Relaxed structures: Fm-3m Au(111) on Pnma BiCuS2(100)

15 cells of Au(111) on 2 of BiCuS2(100), with [1-32] along [010]; the film is strained by +5.0% and −2.9% in the plane and −1.4% along its normal. The learned potential PET-MAD placed the film on the substrate, for up to three pairs of terminations. DFT then relaxed up to 6 Å on each side of the interface, with the rest of the substrate held and the rest of the film rigid, and the same atoms of each slab alone.

The interface (Au75Bi32Cu32S64), relaxed in r2SCAN+rVV10:
203
Lattice="-7.7835 0 0 -3.8918 -14.3842 0 0 0 48" pbc="T T F"
S -4.862 -2.696 6.662
S -0.971 -2.696 6.662
Bi -8.846 -7.991 7.064
Bi -4.954 -7.991 7.064
S -6.813 -6.044 7.394
S -2.921 -6.044 7.394
Bi -6.811 -1.061 7.363
Bi -2.92 -1.061 7.363
Cu -8.794 -4.564 7.854
Cu -4.902 -4.564 7.854
S -8.749 -12.819 8.246
S -4.858 -12.819 8.246
Cu -10.692 -11.657 8.276
Cu -6.8 -11.657 8.276
S -6.838 -9.457 8.354
S -2.946 -9.457 8.354
S -6.804 -1.455 9.911
S -2.912 -1.455 9.911
S -8.755 -4.617 10.081
S -4.863 -4.617 10.081
Bi -6.812 -6.36 10.53
Bi -2.921 -6.36 10.53
Cu -6.808 -9.674 10.631
Cu -2.917 -9.674 10.631
Bi -8.753 -13.505 10.718
Bi -4.862 -13.505 10.718
Cu -4.858 -2.434 10.716
Cu -0.966 -2.434 10.716
S -8.757 -8.658 11.378
S -4.865 -8.658 11.378
S -10.7 -11.811 11.463
S -6.809 -11.811 11.463
S -4.865 -2.588 12.982
S -0.973 -2.588 12.982
S -6.811 -5.77 13.082
S -2.919 -5.77 13.082
Cu -10.702 -11.911 13.749
Cu -6.811 -11.911 13.749
Bi -6.811 -0.89 13.659
Bi -2.919 -0.89 13.659
Cu -8.756 -4.719 13.796
Cu -4.865 -4.719 13.796
Bi -8.756 -8.082 13.887
Bi -4.865 -8.082 13.887
S -8.756 -12.962 14.463
S -4.865 -12.962 14.463
S -6.811 -9.78 14.563
S -2.919 -9.78 14.563
S -8.756 -4.604 16.072
S -4.865 -4.604 16.072
S -6.811 -1.422 16.172
S -2.919 -1.422 16.172
Bi -6.811 -6.302 16.748
Bi -2.919 -6.302 16.748
Cu -6.811 -9.665 16.839
Cu -2.919 -9.665 16.839
Cu -4.865 -2.473 16.886
Cu -0.973 -2.473 16.886
Bi -8.756 -13.495 16.976
Bi -4.865 -13.495 16.976
S -8.756 -8.614 17.552
S -4.865 -8.614 17.552
S -10.702 -11.797 17.652
S -6.811 -11.797 17.652
S -4.865 -2.588 19.161
S -0.973 -2.588 19.161
S -6.811 -5.77 19.261
S -2.919 -5.77 19.261
Bi -6.811 -0.89 19.837
Bi -2.919 -0.89 19.837
Cu -10.702 -11.911 19.928
Cu -6.811 -11.911 19.928
Cu -8.756 -4.719 19.975
Cu -4.865 -4.719 19.975
Bi -8.756 -8.082 20.066
Bi -4.865 -8.082 20.066
S -8.756 -12.962 20.642
S -4.865 -12.962 20.642
S -6.811 -9.78 20.742
S -2.919 -9.78 20.742
S -8.756 -4.604 22.25
S -4.865 -4.604 22.25
S -6.811 -1.422 22.35
S -2.919 -1.422 22.35
Bi -6.811 -6.302 22.927
Bi -2.919 -6.302 22.927
Cu -6.811 -9.665 23.017
Cu -2.919 -9.665 23.017
Cu -4.865 -2.473 23.064
Cu -0.973 -2.473 23.064
Bi -8.756 -13.495 23.155
Bi -4.865 -13.495 23.155
S -8.756 -8.614 23.731
S -4.865 -8.614 23.731
S -10.702 -11.797 23.831
S -6.811 -11.797 23.831
S -4.866 -2.663 25.333
S -0.992 -2.652 25.335
S -6.807 -5.814 25.467
S -2.918 -5.824 25.466
Bi -6.816 -0.956 25.964
Cu -6.831 -12.002 26.097
Cu -10.717 -11.943 26.104
Bi -2.938 -0.971 26.059
Cu -8.756 -4.769 26.164
Cu -4.86 -4.765 26.19
Bi -8.733 -8.127 26.267
Bi -4.853 -8.104 26.267
S -4.869 -13.113 26.645
S -8.79 -13.088 26.684
S -6.771 -9.857 26.869
S -2.922 -9.817 26.916
S -8.777 -4.594 28.43
S -4.832 -4.582 28.47
S -6.773 -1.518 28.523
S -2.908 -1.489 28.645
Bi -4.869 -13.729 29.231
Cu -6.774 -9.76 29.159
Cu -2.9 -9.558 29.229
Bi -2.885 -6.277 29.249
Bi -8.846 -13.71 29.277
Bi -6.814 -6.197 29.319
Cu -0.839 -2.533 29.468
Cu -4.838 -2.584 29.563
S -6.848 -11.974 29.734
S -8.658 -8.553 29.683
S -10.758 -11.792 29.8
S -4.907 -8.707 30.05
Au -6.685 -2.417 31.597
Au -4.53 -4.152 31.792
Au -1.706 -3.303 31.819
Au -3.806 -1.452 31.807
Au -5.297 -6.962 31.914
Au -7.404 -5.157 31.851
Au -0.972 -0.572 31.894
Au -6.961 -13.002 32.017
Au -4.009 -12.062 32.045
Au -6.178 -10.1 32.001
Au -3.254 -9.091 32.016
Au -8.255 -8.102 32.009
Au -2.481 -6.062 31.957
Au -9.812 -14.083 32.056
Au -9.007 -11.043 32.099
Au -7.826 -3.587 34.226
Au -5.015 -2.635 34.233
Au -8.075 -14.181 34.294
Au -5.235 -13.225 34.27
Au -10.161 -12.286 34.348
Au -7.293 -11.238 34.314
Au -4.466 -10.313 34.291
Au -9.408 -9.31 34.318
Au -6.518 -8.33 34.254
Au -3.681 -7.378 34.284
Au -8.597 -6.411 34.269
Au -5.734 -5.46 34.257
Au -2.905 -4.5 34.277
Au -2.152 -1.709 34.273
Au -7.112 -0.8 34.307
Au -6.426 -14.369 36.601
Au -11.356 -13.41 36.601
Au -8.502 -12.451 36.601
Au -5.648 -11.492 36.601
Au -10.578 -10.533 36.601
Au -7.724 -9.574 36.601
Au -4.87 -8.615 36.601
Au -9.799 -7.656 36.601
Au -6.945 -6.697 36.601
Au -4.091 -5.738 36.601
Au -9.021 -4.779 36.601
Au -6.167 -3.82 36.601
Au -3.313 -2.861 36.601
Au -8.243 -1.902 36.601
Au -5.389 -0.943 36.601
Au -9.675 -13.676 38.932
Au -6.821 -12.717 38.932
Au -3.967 -11.758 38.932
Au -8.897 -10.8 38.932
Au -6.043 -9.841 38.932
Au -3.189 -8.882 38.932
Au -8.118 -7.923 38.932
Au -5.264 -6.964 38.932
Au -2.411 -6.005 38.932
Au -7.34 -5.046 38.932
Au -4.486 -4.087 38.932
Au -1.632 -3.128 38.932
Au -6.562 -2.169 38.932
Au -3.708 -1.21 38.932
Au -0.854 -0.251 38.932
Au -7.987 -13.939 41.313
Au -5.133 -12.98 41.313
Au -10.063 -12.021 41.313
Au -7.209 -11.062 41.313
Au -4.355 -10.103 41.313
Au -9.284 -9.144 41.313
Au -6.43 -8.185 41.313
Au -3.576 -7.227 41.313
Au -8.506 -6.267 41.313
Au -5.652 -5.309 41.313
Au -2.798 -4.35 41.313
Au -7.728 -3.391 41.313
Au -4.874 -2.432 41.313
Au -2.02 -1.473 41.313
Au -6.949 -0.514 41.313

The strained slab of Fm-3m Au(111) alone (Au75), relaxed in r2SCAN+rVV10:
75
Lattice="-7.7835 0 0 -3.8918 -14.3842 0 0 0 23.04" pbc="T T F"
Au -9.791 -13.901 6.853
Au -6.937 -12.942 6.853
Au -4.083 -11.983 6.853
Au -9.012 -11.024 6.853
Au -6.158 -10.065 6.853
Au -3.304 -9.106 6.853
Au -8.234 -8.147 6.853
Au -5.38 -7.188 6.853
Au -2.526 -6.229 6.853
Au -7.455 -5.27 6.853
Au -4.602 -4.311 6.853
Au -1.748 -3.353 6.853
Au -6.677 -2.393 6.853
Au -3.823 -1.435 6.853
Au -0.969 -0.476 6.853
Au -8.096 -14.163 9.202
Au -5.242 -13.204 9.202
Au -10.171 -12.245 9.202
Au -7.317 -11.286 9.202
Au -4.463 -10.327 9.202
Au -9.393 -9.368 9.202
Au -6.539 -8.409 9.202
Au -3.685 -7.45 9.202
Au -8.614 -6.491 9.202
Au -5.76 -5.532 9.202
Au -2.907 -4.573 9.202
Au -7.836 -3.614 9.202
Au -4.982 -2.655 9.202
Au -2.128 -1.696 9.202
Au -7.058 -0.737 9.202
Au -11.338 -13.467 11.52
Au -8.484 -12.508 11.52
Au -5.63 -11.549 11.52
Au -10.559 -10.59 11.52
Au -7.706 -9.632 11.52
Au -4.852 -8.673 11.52
Au -9.781 -7.714 11.52
Au -6.927 -6.755 11.52
Au -4.073 -5.796 11.52
Au -9.003 -4.837 11.52
Au -6.149 -3.878 11.52
Au -3.295 -2.919 11.52
Au -8.224 -1.96 11.52
Au -5.37 -1.001 11.52
Au -2.517 -0.042 11.52
Au -9.657 -13.734 13.851
Au -6.803 -12.775 13.851
Au -3.949 -11.816 13.851
Au -8.879 -10.857 13.851
Au -6.025 -9.898 13.851
Au -3.171 -8.939 13.851
Au -8.1 -7.98 13.851
Au -5.246 -7.021 13.851
Au -2.393 -6.062 13.851
Au -7.322 -5.103 13.851
Au -4.468 -4.144 13.851
Au -1.614 -3.186 13.851
Au -6.544 -2.227 13.851
Au -3.69 -1.268 13.851
Au -0.836 -0.309 13.851
Au -7.969 -13.997 16.233
Au -5.115 -13.038 16.233
Au -10.045 -12.079 16.233
Au -7.191 -11.12 16.233
Au -4.337 -10.161 16.233
Au -9.266 -9.202 16.233
Au -6.412 -8.243 16.233
Au -3.558 -7.284 16.233
Au -8.488 -6.325 16.233
Au -5.634 -5.366 16.233
Au -2.78 -4.407 16.233
Au -7.71 -3.448 16.233
Au -4.856 -2.489 16.233
Au -2.002 -1.53 16.233
Au -6.931 -0.571 16.233
